Relaxed crystal structures

Ti3O3N2 (Cmcm), relaxed in r2SCAN:
{"group": "Cmcm", "cell": {"a": 3.814, "b": 9.749, "c": 9.833}, "sites": [["Ti", "4c", 0, 0.1992, 0.25], ["Ti", "8f", 0, 0.1433, 0.5528], ["O", "4c", 0, 0.7511, 0.25], ["O", "8f", 0, 0.0449, 0.118], ["N", "8f", 0, 0.3071, 0.0772]]}

ZrTi2N4 (Cmcm), relaxed in r2SCAN:
{"group": "Cmcm", "cell": {"a": 2.979, "b": 9.775, "c": 9.973}, "sites": [["Zr", "4c", 0, 0.1143, 0.25], ["Ti", "8f", 0, 0.3679, 0.0696], ["N", "4a", 0, 0, 0], ["N", "4c", 0, 0.4573, 0.25], ["N", "8f", 0, 0.2681, 0.6177]]}

TiWN2 (P4/mmm), relaxed in r2SCAN:
{"group": "P4/mmm", "cell": {"a": 3.027, "c": 4.275}, "sites": [["Ti", "1a", 0, 0, 0], ["W", "1d", 0.5, 0.5, 0.5], ["N", "1b", 0, 0, 0.5], ["N", "1c", 0.5, 0.5, 0]]}

Ti4CuN2 (Cmcm), relaxed in r2SCAN:
{"group": "Cmcm", "cell": {"a": 3.05, "b": 10.241, "c": 10.756}, "sites": [["Ti", "4a", 0, 0, 0], ["Ti", "4c", 0, 0.4213, 0.25], ["Ti", "8f", 0, 0.2602, 0.606], ["Cu", "4c", 0, 0.1137, 0.25], ["N", "8f", 0, 0.3663, 0.0606]]}

MgTiN2 (R-3m), relaxed in HSEsol:
{"group": "R-3m", "cell": {"a": 2.982, "c": 14.822}, "sites": [["Mg", "3a", 0, 0, 0], ["Ti", "3b", 0, 0, 0.5], ["N", "6c", 0, 0, 0.2426]]}
